Relaxed structures from a DFT study of these cases:
- tricarbonyl(cycloheptatriene)molybdenum adsorbed on bare TiN(100)
- the reaction Mo(cht)(CO)3 → Mo(cht)(CO)2* + CO* (Mo(cht)(CO)3 = tricarbonyl(cycloheptatriene)molybdenum) on bare TiN(100)
- the reaction Mo(cht)(CO)3 → MoC10H8O3* (in which its C bonds to the surface's N; Mo(cht)(CO)3 = tricarbonyl(cycloheptatriene)molybdenum) on bare TiN(100)
- the reaction Mo(cht)(CO)3 → C10H7MoO3* + H* (by C-H scission, on the surface's metal atoms; Mo(cht)(CO)3 = tricarbonyl(cycloheptatriene)molybdenum) on bare TiN(100)
- the reaction Mo(cht)(CO)3 → C10H7MoO3* + H* (by C-H scission, with the H going to the surface's N; Mo(cht)(CO)3 = tricarbonyl(cycloheptatriene)molybdenum) on bare TiN(100)

They can include metastable forms and reference structures, such as a clean host or a free molecule. Learned potentials proposed many of the starting structures, and made any amorphous part.

A slab (C10H8MoN52O3Ti52), relaxed in r2SCAN+rVV10 with the first 52 atoms held:
126
Lattice="10.77 0 0 0 10.77 0 0 0 27.5" pbc="T T F"
N 0 0 6
Ti 2.071 0.414 6
N 4.142 0.828 6
Ti 6.214 1.243 6
N 8.285 1.657 6
Ti 10.356 2.071 6
N 1.657 2.485 6
Ti 3.728 2.9 6
N 5.799 3.314 6
Ti 7.87 3.728 6
N 9.942 4.142 6
Ti 1.243 4.557 6
N 3.314 4.971 6
Ti 5.385 5.385 6
N 7.456 5.799 6
Ti 9.527 6.214 6
N 0.828 6.628 6
Ti 2.9 7.042 6
N 4.971 7.456 6
Ti 7.042 7.87 6
N 9.113 8.285 6
Ti 0.414 8.699 6
N 2.485 9.113 6
Ti 4.557 9.527 6
N 6.628 9.942 6
Ti 8.699 10.356 6
Ti 0 0 8.112
N 2.071 0.414 8.112
Ti 4.142 0.828 8.112
N 6.214 1.243 8.112
Ti 8.285 1.657 8.112
N 10.356 2.071 8.112
Ti 1.657 2.485 8.112
N 3.728 2.9 8.112
Ti 5.799 3.314 8.112
N 7.87 3.728 8.112
Ti 9.942 4.142 8.112
N 1.243 4.557 8.112
Ti 3.314 4.971 8.112
N 5.385 5.385 8.112
Ti 7.456 5.799 8.112
N 9.527 6.214 8.112
Ti 0.828 6.628 8.112
N 2.9 7.042 8.112
Ti 4.971 7.456 8.112
N 7.042 7.87 8.112
Ti 9.113 8.285 8.112
N 0.414 8.699 8.112
Ti 2.485 9.113 8.112
N 4.557 9.527 8.112
Ti 6.628 9.942 8.112
N 8.699 10.356 8.112
Ti 2.071 0.412 10.226
N 4.143 0.828 10.24
Ti 6.214 1.246 10.225
N 8.285 1.66 10.24
Ti 10.355 2.074 10.224
N 1.655 2.489 10.242
Ti 3.726 2.9 10.227
N 5.799 3.316 10.241
Ti 7.868 3.746 10.232
N 9.94 4.145 10.243
Ti 1.236 4.572 10.232
N 3.314 4.972 10.242
Ti 5.394 5.388 10.23
N 7.458 5.801 10.248
Ti 9.526 6.22 10.242
N 0.826 6.627 10.248
Ti 2.888 7.039 10.228
N 4.971 7.456 10.242
Ti 7.054 7.857 10.232
Ti 0.41 8.682 10.234
N 2.485 9.111 10.241
Ti 4.56 9.527 10.226
N 6.63 9.938 10.239
Ti 8.701 10.347 10.229
N 0.001 10.767 10.24
N 9.114 8.283 10.252
Ti 0.001 0 12.231
Ti 4.142 0.828 12.236
Ti 8.284 1.662 12.231
Ti 1.656 2.486 12.236
Ti 5.799 3.313 12.238
Ti 9.941 4.143 12.238
Ti 3.314 4.97 12.237
Ti 4.97 7.457 12.233
Ti 2.487 9.113 12.234
Ti 6.628 9.941 12.23
Ti 7.446 5.794 12.311
N 9.529 6.206 12.349
Ti 0.84 6.626 12.312
Ti 9.114 8.284 12.279
N 2.073 0.415 12.392
N 6.214 1.242 12.394
N 10.355 2.069 12.392
N 3.727 2.898 12.389
N 7.87 3.718 12.378
N 1.246 4.546 12.379
N 5.374 5.382 12.374
N 2.91 7.045 12.374
N 7.033 7.883 12.361
N 0.418 8.714 12.361
N 4.557 9.529 12.391
N 8.698 10.361 12.373
O 7.477 5.938 14.563
O 0.754 6.757 14.563
H 9.749 0.155 14.814
H 7.463 10.451 14.818
C 8.076 6.8 15.107
C 10.637 7.321 15.106
C 7.996 10.145 15.713
C 9.384 10.433 15.711
Mo 9.156 8.051 16.091
H 6.256 9.123 16.359
H 0.619 10.19 16.353
C 7.246 9.432 16.684
C 10.359 10.077 16.679
C 9.472 6.52 17.277
C 7.683 8.967 17.913
C 10.145 9.476 17.909
O 9.656 5.625 17.981
H 0.254 9.143 18.447
H 7.01 8.311 18.453
C 8.85 9.537 18.681
H 8.637 10.572 18.979
H 8.97 8.965 19.6

A slab (C10H8MoN52O3Ti52), relaxed in r2SCAN+rVV10 with the first 52 atoms held:
126
Lattice="10.77 0 0 0 10.77 0 0 0 27.5" pbc="T T F"
N 0 0 6
Ti 2.071 0.414 6
N 4.142 0.828 6
Ti 6.214 1.243 6
N 8.285 1.657 6
Ti 10.356 2.071 6
N 1.657 2.485 6
Ti 3.728 2.9 6
N 5.799 3.314 6
Ti 7.87 3.728 6
N 9.942 4.142 6
Ti 1.243 4.557 6
N 3.314 4.971 6
Ti 5.385 5.385 6
N 7.456 5.799 6
Ti 9.527 6.214 6
N 0.828 6.628 6
Ti 2.9 7.042 6
N 4.971 7.456 6
Ti 7.042 7.87 6
N 9.113 8.285 6
Ti 0.414 8.699 6
N 2.485 9.113 6
Ti 4.557 9.527 6
N 6.628 9.942 6
Ti 8.699 10.356 6
Ti 0 0 8.112
N 2.071 0.414 8.112
Ti 4.142 0.828 8.112
N 6.214 1.243 8.112
Ti 8.285 1.657 8.112
N 10.356 2.071 8.112
Ti 1.657 2.485 8.112
N 3.728 2.9 8.112
Ti 5.799 3.314 8.112
N 7.87 3.728 8.112
Ti 9.942 4.142 8.112
N 1.243 4.557 8.112
Ti 3.314 4.971 8.112
N 5.385 5.385 8.112
Ti 7.456 5.799 8.112
N 9.527 6.214 8.112
Ti 0.828 6.628 8.112
N 2.9 7.042 8.112
Ti 4.971 7.456 8.112
N 7.042 7.87 8.112
Ti 9.113 8.285 8.112
N 0.414 8.699 8.112
Ti 2.485 9.113 8.112
N 4.557 9.527 8.112
Ti 6.628 9.942 8.112
N 8.699 10.356 8.112
Ti 2.08 0.401 10.227
N 4.146 0.825 10.244
Ti 6.216 1.225 10.232
N 8.283 1.656 10.242
Ti 10.356 2.07 10.226
N 1.66 2.484 10.24
Ti 3.732 2.905 10.227
N 5.798 3.315 10.248
Ti 7.864 3.735 10.225
N 9.941 4.143 10.238
Ti 1.245 4.561 10.226
Ti 5.392 5.41 10.23
N 7.453 5.802 10.238
Ti 9.507 6.212 10.222
N 0.829 6.63 10.24
Ti 2.923 7.059 10.23
Ti 7.016 7.873 10.245
N 9.109 8.284 10.243
Ti 0.427 8.702 10.225
N 2.49 9.113 10.242
Ti 4.567 9.508 10.243
Ti 8.683 10.349 10.228
N 10.768 10.768 10.24
N 3.317 4.976 10.251
N 4.971 7.457 10.28
N 6.626 9.938 10.266
Ti 0.001 0.001 12.234
Ti 4.144 0.83 12.238
Ti 8.285 1.659 12.237
Ti 1.659 2.487 12.234
Ti 9.945 4.143 12.232
Ti 0.828 6.627 12.228
Ti 9.112 8.283 12.233
Ti 5.795 3.315 12.251
Ti 3.316 4.968 12.256
N 5.376 5.368 12.322
Ti 7.467 5.784 12.307
N 2.883 7.026 12.325
N 7.055 7.877 12.337
Ti 2.468 9.12 12.318
N 4.56 9.544 12.326
N 2.067 0.427 12.365
N 6.214 1.255 12.373
N 10.358 2.072 12.384
N 3.726 2.898 12.379
N 7.878 3.714 12.354
N 1.241 4.556 12.389
N 9.54 6.213 12.357
Ti 4.961 7.451 12.418
N 0.403 8.697 12.363
Ti 6.637 9.957 12.372
N 8.711 10.36 12.371
O 7.381 5.77 14.421
O 2.618 9.025 14.436
O 6.572 9.912 14.581
C 6.445 6.403 14.827
C 3.572 8.404 14.82
H 3.466 3.746 15.125
C 6.051 9.01 15.186
Mo 5.049 7.42 15.617
H 5.554 2.833 15.716
C 4.105 4.348 15.773
H 2.48 5.726 15.821
C 5.304 3.823 16.088
C 3.499 5.606 16.178
H 7.329 4.264 16.512
C 6.341 4.508 16.916
C 6.248 6.024 17.091
C 3.811 6.432 17.296
H 7.207 6.437 17.397
C 5.13 6.676 17.739
H 3.01 7.017 17.736
H 6.337 4.087 17.931
H 5.301 7.38 18.543

A slab (C10H8MoN52O3Ti52), relaxed in r2SCAN+rVV10 with the first 52 atoms held:
126
Lattice="10.77 0 0 0 10.77 0 0 0 27.5" pbc="T T F"
N 0 0 6
Ti 2.071 0.414 6
N 4.142 0.828 6
Ti 6.214 1.243 6
N 8.285 1.657 6
Ti 10.356 2.071 6
N 1.657 2.485 6
Ti 3.728 2.9 6
N 5.799 3.314 6
Ti 7.87 3.728 6
N 9.942 4.142 6
Ti 1.243 4.557 6
N 3.314 4.971 6
Ti 5.385 5.385 6
N 7.456 5.799 6
Ti 9.527 6.214 6
N 0.828 6.628 6
Ti 2.9 7.042 6
N 4.971 7.456 6
Ti 7.042 7.87 6
N 9.113 8.285 6
Ti 0.414 8.699 6
N 2.485 9.113 6
Ti 4.557 9.527 6
N 6.628 9.942 6
Ti 8.699 10.356 6
Ti 0 0 8.112
N 2.071 0.414 8.112
Ti 4.142 0.828 8.112
N 6.214 1.243 8.112
Ti 8.285 1.657 8.112
N 10.356 2.071 8.112
Ti 1.657 2.485 8.112
N 3.728 2.9 8.112
Ti 5.799 3.314 8.112
N 7.87 3.728 8.112
Ti 9.942 4.142 8.112
N 1.243 4.557 8.112
Ti 3.314 4.971 8.112
N 5.385 5.385 8.112
Ti 7.456 5.799 8.112
N 9.527 6.214 8.112
Ti 0.828 6.628 8.112
N 2.9 7.042 8.112
Ti 4.971 7.456 8.112
N 7.042 7.87 8.112
Ti 9.113 8.285 8.112
N 0.414 8.699 8.112
Ti 2.485 9.113 8.112
N 4.557 9.527 8.112
Ti 6.628 9.942 8.112
N 8.699 10.356 8.112
Ti 2.057 0.425 10.237
N 4.141 0.83 10.241
Ti 6.223 1.249 10.231
Ti 10.359 2.084 10.24
N 1.655 2.485 10.245
Ti 3.713 2.897 10.22
N 5.802 3.315 10.241
Ti 7.897 3.738 10.23
Ti 1.218 4.539 10.23
N 3.313 4.97 10.239
Ti 5.405 5.387 10.226
Ti 9.518 6.189 10.229
N 0.824 6.624 10.249
Ti 2.899 7.039 10.225
N 4.971 7.456 10.24
Ti 7.045 7.859 10.227
N 9.114 8.282 10.241
Ti 0.412 8.703 10.234
N 2.481 9.115 10.243
Ti 4.551 9.527 10.225
N 6.629 9.942 10.24
Ti 8.707 10.369 10.227
N 10.769 0.004 10.257
N 8.289 1.662 10.259
N 9.942 4.139 10.279
N 7.459 5.798 10.252
Ti 4.143 0.83 12.235
Ti 5.798 3.314 12.229
Ti 3.315 4.972 12.228
Ti 0.826 6.626 12.243
Ti 4.97 7.454 12.237
Ti 9.111 8.281 12.231
Ti 2.482 9.112 12.241
Ti 6.623 9.944 12.23
Ti 0 0.005 12.294
Ti 8.293 1.661 12.302
N 10.361 2.055 12.316
Ti 1.674 2.486 12.321
N 3.744 2.904 12.35
N 7.85 3.715 12.302
N 1.249 4.578 12.33
Ti 7.454 5.809 12.349
N 9.541 6.222 12.338
N 8.681 10.348 12.331
N 2.081 0.407 12.373
N 6.209 1.241 12.39
Ti 9.939 4.127 12.433
N 5.374 5.383 12.363
N 2.9 7.042 12.385
N 7.038 7.881 12.369
N 0.411 8.696 12.392
N 4.555 9.526 12.384
O 7.64 5.656 14.434
O 1.669 2.718 14.454
H 9.469 10.185 14.468
H 7.859 1.063 14.662
C 0.624 3.18 14.821
C 8.4 4.784 14.802
C 9.762 0.221 15.137
C 8.745 1.262 15.274
H 0.743 9.933 15.544
Mo 9.688 3.569 15.576
C 0.171 0.061 15.764
H 1.771 1.213 16.53
C 8.395 1.923 16.498
C 10.285 5.22 16.475
H 7.353 2.155 16.687
C 0.74 0.957 16.804
O 10.615 6.21 16.975
C 10.767 2.214 17.185
C 9.36 2.328 17.443
H 0.844 0.359 17.723
H 0.596 2.815 17.865
H 9.023 2.879 18.314

A slab (C10H8MoN52O3Ti52), relaxed in r2SCAN+rVV10 with the first 52 atoms held:
126
Lattice="10.77 0 0 0 10.77 0 0 0 27.5" pbc="T T F"
N 0 0 6
Ti 2.071 0.414 6
N 4.142 0.828 6
Ti 6.214 1.243 6
N 8.285 1.657 6
Ti 10.356 2.071 6
N 1.657 2.485 6
Ti 3.728 2.9 6
N 5.799 3.314 6
Ti 7.87 3.728 6
N 9.942 4.142 6
Ti 1.243 4.557 6
N 3.314 4.971 6
Ti 5.385 5.385 6
N 7.456 5.799 6
Ti 9.527 6.214 6
N 0.828 6.628 6
Ti 2.9 7.042 6
N 4.971 7.456 6
Ti 7.042 7.87 6
N 9.113 8.285 6
Ti 0.414 8.699 6
N 2.485 9.113 6
Ti 4.557 9.527 6
N 6.628 9.942 6
Ti 8.699 10.356 6
Ti 0 0 8.112
N 2.071 0.414 8.112
Ti 4.142 0.828 8.112
N 6.214 1.243 8.112
Ti 8.285 1.657 8.112
N 10.356 2.071 8.112
Ti 1.657 2.485 8.112
N 3.728 2.9 8.112
Ti 5.799 3.314 8.112
N 7.87 3.728 8.112
Ti 9.942 4.142 8.112
N 1.243 4.557 8.112
Ti 3.314 4.971 8.112
N 5.385 5.385 8.112
Ti 7.456 5.799 8.112
N 9.527 6.214 8.112
Ti 0.828 6.628 8.112
N 2.9 7.042 8.112
Ti 4.971 7.456 8.112
N 7.042 7.87 8.112
Ti 9.113 8.285 8.112
N 0.414 8.699 8.112
Ti 2.485 9.113 8.112
N 4.557 9.527 8.112
Ti 6.628 9.942 8.112
N 8.699 10.356 8.112
Ti 2.073 0.414 10.227
N 4.144 0.826 10.241
Ti 6.214 1.24 10.224
N 8.284 1.654 10.24
Ti 10.355 2.068 10.225
N 1.657 2.486 10.24
Ti 3.728 2.902 10.226
N 5.799 3.317 10.24
Ti 7.869 3.737 10.229
N 9.94 4.146 10.24
Ti 1.24 4.557 10.226
N 3.314 4.973 10.241
Ti 5.389 5.401 10.234
Ti 9.514 6.227 10.232
N 0.828 6.628 10.241
Ti 2.911 7.045 10.228
N 4.973 7.457 10.248
Ti 7.043 7.864 10.242
N 9.111 8.284 10.248
Ti 0.405 8.696 10.229
N 2.485 9.112 10.242
Ti 4.563 9.513 10.232
N 6.629 9.939 10.243
Ti 8.702 10.338 10.232
N 0.001 10.768 10.241
N 7.455 5.801 10.252
Ti 0.001 0.001 12.238
Ti 4.144 0.827 12.236
Ti 8.285 1.652 12.231
Ti 1.657 2.486 12.236
Ti 5.798 3.313 12.231
Ti 9.942 4.143 12.231
Ti 3.313 4.971 12.234
Ti 0.83 6.627 12.233
Ti 2.485 9.113 12.237
Ti 6.629 9.941 12.238
Ti 7.455 5.799 12.279
Ti 4.959 7.459 12.311
N 7.04 7.878 12.349
Ti 9.124 8.29 12.311
N 2.072 0.416 12.389
N 6.214 1.245 12.392
N 10.355 2.072 12.394
N 3.727 2.899 12.392
N 7.871 3.723 12.372
N 1.242 4.555 12.391
N 5.381 5.37 12.361
N 9.536 6.201 12.36
N 2.889 7.039 12.374
N 0.425 8.702 12.374
N 4.553 9.538 12.379
N 8.699 10.366 12.378
O 5.047 7.328 14.563
O 9.092 8.142 14.562
H 6.815 3.14 14.82
H 9.102 3.612 14.821
C 5.934 6.758 15.1
C 8.496 7.276 15.103
C 7.18 3.637 15.714
C 8.568 3.925 15.714
Mo 7.416 6.025 16.085
H 5.175 3.884 16.355
H 10.311 4.945 16.358
C 6.206 3.998 16.68
C 9.32 4.641 16.682
C 7.104 7.552 17.276
C 6.417 4.606 17.907
C 8.88 5.118 17.907
O 6.923 8.445 17.984
H 5.537 4.941 18.442
H 9.555 5.775 18.443
C 7.712 4.555 18.68
H 7.926 3.524 18.992
H 7.591 5.139 19.592

A slab (C10H8MoN52O3Ti52), relaxed in r2SCAN+rVV10 with the first 52 atoms held:
126
Lattice="10.77 0 0 0 10.77 0 0 0 27.5" pbc="T T F"
N 0 0 6
Ti 2.071 0.414 6
N 4.142 0.828 6
Ti 6.214 1.243 6
N 8.285 1.657 6
Ti 10.356 2.071 6
N 1.657 2.485 6
Ti 3.728 2.9 6
N 5.799 3.314 6
Ti 7.87 3.728 6
N 9.942 4.142 6
Ti 1.243 4.557 6
N 3.314 4.971 6
Ti 5.385 5.385 6
N 7.456 5.799 6
Ti 9.527 6.214 6
N 0.828 6.628 6
Ti 2.9 7.042 6
N 4.971 7.456 6
Ti 7.042 7.87 6
N 9.113 8.285 6
Ti 0.414 8.699 6
N 2.485 9.113 6
Ti 4.557 9.527 6
N 6.628 9.942 6
Ti 8.699 10.356 6
Ti 0 0 8.112
N 2.071 0.414 8.112
Ti 4.142 0.828 8.112
N 6.214 1.243 8.112
Ti 8.285 1.657 8.112
N 10.356 2.071 8.112
Ti 1.657 2.485 8.112
N 3.728 2.9 8.112
Ti 5.799 3.314 8.112
N 7.87 3.728 8.112
Ti 9.942 4.142 8.112
N 1.243 4.557 8.112
Ti 3.314 4.971 8.112
N 5.385 5.385 8.112
Ti 7.456 5.799 8.112
N 9.527 6.214 8.112
Ti 0.828 6.628 8.112
N 2.9 7.042 8.112
Ti 4.971 7.456 8.112
N 7.042 7.87 8.112
Ti 9.113 8.285 8.112
N 0.414 8.699 8.112
Ti 2.485 9.113 8.112
N 4.557 9.527 8.112
Ti 6.628 9.942 8.112
N 8.699 10.356 8.112
Ti 2.06 0.413 10.225
N 4.141 0.823 10.239
Ti 6.213 1.239 10.221
N 8.288 1.658 10.23
Ti 10.365 2.057 10.218
N 1.657 2.485 10.236
Ti 3.725 2.899 10.219
N 5.797 3.319 10.236
Ti 7.87 3.735 10.219
N 9.944 4.14 10.232
Ti 1.243 4.562 10.223
N 3.312 4.97 10.241
Ti 5.381 5.412 10.234
N 7.458 5.798 10.248
Ti 9.532 6.231 10.221
N 0.829 6.628 10.248
Ti 2.889 7.039 10.218
N 9.111 8.284 10.248
Ti 0.402 8.697 10.233
N 2.483 9.113 10.24
Ti 4.566 9.505 10.232
N 6.631 9.946 10.247
Ti 8.71 10.342 10.222
N 0.002 10.768 10.248
N 4.966 7.457 10.288
Ti 7.046 7.872 10.272
Ti 4.131 0.831 12.231
Ti 8.295 1.685 12.22
Ti 1.657 2.48 12.234
Ti 5.791 3.298 12.229
Ti 9.963 4.131 12.221
Ti 3.31 4.94 12.236
Ti 2.452 9.134 12.235
Ti 10.762 0.026 12.313
Ti 7.494 5.706 12.26
N 9.524 6.187 12.299
Ti 0.84 6.604 12.31
Ti 9.229 8.3 12.296
Ti 6.639 10.049 12.256
N 8.687 10.379 12.299
N 2.078 0.42 12.387
N 6.212 1.247 12.401
N 10.356 2.078 12.377
N 3.724 2.898 12.389
N 7.874 3.729 12.398
N 1.242 4.538 12.378
N 5.385 5.369 12.358
N 2.892 7.035 12.414
Ti 4.821 7.435 12.383
N 7.094 7.884 12.396
N 0.437 8.708 12.354
N 4.553 9.543 12.356
C 6.96 7.849 13.792
O 5.716 7.605 14.176
O 0.379 6.707 14.567
O 10.374 10.51 14.573
C 10.088 7.208 14.78
C 9.594 9.634 14.788
Mo 8.528 8.151 15.357
H 6.484 5.66 16.191
H 5.677 9.639 16.226
H 4.998 7.428 16.595
C 6.909 6.526 16.685
C 6.407 9 16.708
H 8.743 5.517 16.877
H 7.708 10.637 16.909
C 8.225 6.455 17.054
C 5.952 7.616 17.082
C 7.595 9.57 17.076
C 9.076 7.523 17.498
C 8.796 8.91 17.505
H 10.081 7.241 17.786
H 9.615 9.556 17.798
H 5.783 7.572 18.167

A slab (C10H8MoN52O3Ti52), relaxed in r2SCAN+rVV10 with the first 52 atoms held:
126
Lattice="10.77 0 0 0 10.77 0 0 0 27.5" pbc="T T F"
N 0 0 6
Ti 2.071 0.414 6
N 4.142 0.828 6
Ti 6.214 1.243 6
N 8.285 1.657 6
Ti 10.356 2.071 6
N 1.657 2.485 6
Ti 3.728 2.9 6
N 5.799 3.314 6
Ti 7.87 3.728 6
N 9.942 4.142 6
Ti 1.243 4.557 6
N 3.314 4.971 6
Ti 5.385 5.385 6
N 7.456 5.799 6
Ti 9.527 6.214 6
N 0.828 6.628 6
Ti 2.9 7.042 6
N 4.971 7.456 6
Ti 7.042 7.87 6
N 9.113 8.285 6
Ti 0.414 8.699 6
N 2.485 9.113 6
Ti 4.557 9.527 6
N 6.628 9.942 6
Ti 8.699 10.356 6
Ti 0 0 8.112
N 2.071 0.414 8.112
Ti 4.142 0.828 8.112
N 6.214 1.243 8.112
Ti 8.285 1.657 8.112
N 10.356 2.071 8.112
Ti 1.657 2.485 8.112
N 3.728 2.9 8.112
Ti 5.799 3.314 8.112
N 7.87 3.728 8.112
Ti 9.942 4.142 8.112
N 1.243 4.557 8.112
Ti 3.314 4.971 8.112
N 5.385 5.385 8.112
Ti 7.456 5.799 8.112
N 9.527 6.214 8.112
Ti 0.828 6.628 8.112
N 2.9 7.042 8.112
Ti 4.971 7.456 8.112
N 7.042 7.87 8.112
Ti 9.113 8.285 8.112
N 0.414 8.699 8.112
Ti 2.485 9.113 8.112
N 4.557 9.527 8.112
Ti 6.628 9.942 8.112
N 8.699 10.356 8.112
Ti 2.051 0.402 10.229
N 4.137 0.825 10.238
Ti 6.215 1.249 10.221
N 8.284 1.658 10.238
Ti 10.357 2.048 10.225
N 1.655 2.483 10.239
Ti 3.727 2.897 10.223
N 5.8 3.318 10.237
Ti 7.87 3.758 10.226
N 9.941 4.144 10.244
Ti 1.235 4.563 10.223
N 3.316 4.97 10.239
Ti 5.398 5.39 10.228
N 7.461 5.805 10.244
Ti 9.526 6.246 10.246
Ti 2.885 7.038 10.227
N 4.976 7.458 10.243
Ti 7.082 7.865 10.244
N 2.479 9.106 10.241
Ti 4.557 9.526 10.217
N 6.629 9.94 10.245
Ti 8.714 10.321 10.222
N 0.826 6.625 10.254
N 9.116 8.286 10.288
Ti 0.381 8.684 10.252
N 10.767 10.761 10.253
Ti 4.136 0.829 12.23
Ti 8.279 1.662 12.222
Ti 1.657 2.485 12.233
Ti 5.801 3.315 12.231
Ti 9.94 4.127 12.23
Ti 3.321 4.964 12.23
Ti 4.967 7.453 12.231
Ti 2.487 9.107 12.233
Ti 6.608 9.946 12.23
Ti 7.456 5.801 12.313
N 9.544 6.192 12.335
Ti 0.849 6.59 12.314
N 0.47 8.669 12.315
N 8.641 10.402 12.289
Ti 0.008 0.031 12.362
N 2.078 0.413 12.383
N 6.206 1.247 12.389
N 10.352 2.076 12.378
N 3.73 2.896 12.385
N 7.871 3.72 12.364
N 1.25 4.536 12.367
N 5.376 5.383 12.368
N 2.916 7.035 12.371
N 7.017 7.887 12.359
N 4.554 9.528 12.387
Ti 9.14 8.341 12.587
C 9.833 9.404 14.333
O 10.498 10.461 14.39
O 7.533 5.866 14.49
O 0.808 6.536 14.611
C 8.187 6.8 14.855
C 10.715 7.113 15.185
H 7.117 10.575 15.583
Mo 9.19 8.118 15.807
H 6.195 8.546 16.342
C 7.68 10.042 16.344
H 9.048 0.889 16.417
C 7.132 8.854 16.796
C 8.767 0.044 17.046
H 0.178 10.488 17.06
C 10.011 10 17.294
C 7.723 7.877 17.65
H 7.119 6.998 17.84
C 10.095 8.78 17.921
H 8.385 0.463 17.988
C 9.056 7.814 18.113
H 0.319 8.43 18.183
H 9.334 6.91 18.641

A slab (C10H8MoN52O3Ti52), relaxed in r2SCAN+rVV10 with the first 52 atoms held:
126
Lattice="10.77 0 0 0 10.77 0 0 0 27.5" pbc="T T F"
N 0 0 6
Ti 2.071 0.414 6
N 4.142 0.828 6
Ti 6.214 1.243 6
N 8.285 1.657 6
Ti 10.356 2.071 6
N 1.657 2.485 6
Ti 3.728 2.9 6
N 5.799 3.314 6
Ti 7.87 3.728 6
N 9.942 4.142 6
Ti 1.243 4.557 6
N 3.314 4.971 6
Ti 5.385 5.385 6
N 7.456 5.799 6
Ti 9.527 6.214 6
N 0.828 6.628 6
Ti 2.9 7.042 6
N 4.971 7.456 6
Ti 7.042 7.87 6
N 9.113 8.285 6
Ti 0.414 8.699 6
N 2.485 9.113 6
Ti 4.557 9.527 6
N 6.628 9.942 6
Ti 8.699 10.356 6
Ti 0 0 8.112
N 2.071 0.414 8.112
Ti 4.142 0.828 8.112
N 6.214 1.243 8.112
Ti 8.285 1.657 8.112
N 10.356 2.071 8.112
Ti 1.657 2.485 8.112
N 3.728 2.9 8.112
Ti 5.799 3.314 8.112
N 7.87 3.728 8.112
Ti 9.942 4.142 8.112
N 1.243 4.557 8.112
Ti 3.314 4.971 8.112
N 5.385 5.385 8.112
Ti 7.456 5.799 8.112
N 9.527 6.214 8.112
Ti 0.828 6.628 8.112
N 2.9 7.042 8.112
Ti 4.971 7.456 8.112
N 7.042 7.87 8.112
Ti 9.113 8.285 8.112
N 0.414 8.699 8.112
Ti 2.485 9.113 8.112
N 4.557 9.527 8.112
Ti 6.628 9.942 8.112
N 8.699 10.356 8.112
N 0 0 10.23
Ti 2.066 0.44 10.233
N 4.138 0.831 10.245
Ti 6.205 1.249 10.225
N 8.287 1.663 10.241
Ti 10.383 2.097 10.221
Ti 3.694 2.897 10.232
N 5.796 3.316 10.245
Ti 7.89 3.75 10.233
Ti 1.226 4.54 10.246
N 3.312 4.97 10.247
Ti 5.4 5.386 10.232
Ti 9.532 6.195 10.24
N 0.829 6.621 10.245
Ti 2.891 7.033 10.225
N 4.971 7.454 10.244
Ti 7.049 7.854 10.234
N 9.116 8.28 10.242
Ti 0.417 8.685 10.222
N 2.485 9.116 10.24
Ti 4.558 9.528 10.229
N 6.629 9.941 10.241
Ti 8.7 10.358 10.227
N 1.656 2.489 10.254
N 9.943 4.143 10.259
N 7.461 5.8 10.265
Ti 4.137 0.834 12.245
Ti 8.277 1.655 12.226
Ti 5.801 3.316 12.234
Ti 3.312 4.969 12.239
Ti 4.974 7.455 12.239
Ti 9.113 8.287 12.235
Ti 2.488 9.11 12.23
Ti 6.629 9.946 12.236
Ti 0 10.764 12.225
N 10.354 2.037 12.275
N 7.851 3.715 12.331
N 9.525 6.226 12.334
Ti 0.838 6.651 12.31
N 2.073 0.404 12.369
N 6.21 1.244 12.39
N 3.728 2.903 12.388
Ti 9.944 4.129 12.382
N 1.26 4.559 12.351
N 5.379 5.384 12.379
Ti 7.458 5.796 12.353
N 2.915 7.049 12.361
N 7.041 7.882 12.381
N 0.416 8.714 12.351
N 4.557 9.53 12.387
N 8.697 10.358 12.389
Ti 1.64 2.489 12.479
H 9.696 3.345 14.081
H 0.125 0.506 14.434
O 0.81 6.73 14.499
O 7.647 5.661 14.619
C 1.307 2.344 14.687
C 0.232 5.759 14.889
C 8.57 5.112 15.147
C 0.517 1.159 15.225
H 2.603 3.878 15.362
Mo 10.186 4.225 15.575
H 9.116 1.478 15.689
C 1.92 3.086 15.672
H 1.159 0.529 15.858
C 10.129 1.671 16.029
C 1.956 2.778 17.1
C 10.342 2.193 17.276
C 10.345 5.125 17.364
H 2.886 3.003 17.617
C 0.905 2.354 17.835
H 9.492 2.363 17.93
O 10.362 5.708 18.357
H 1.011 2.255 18.91
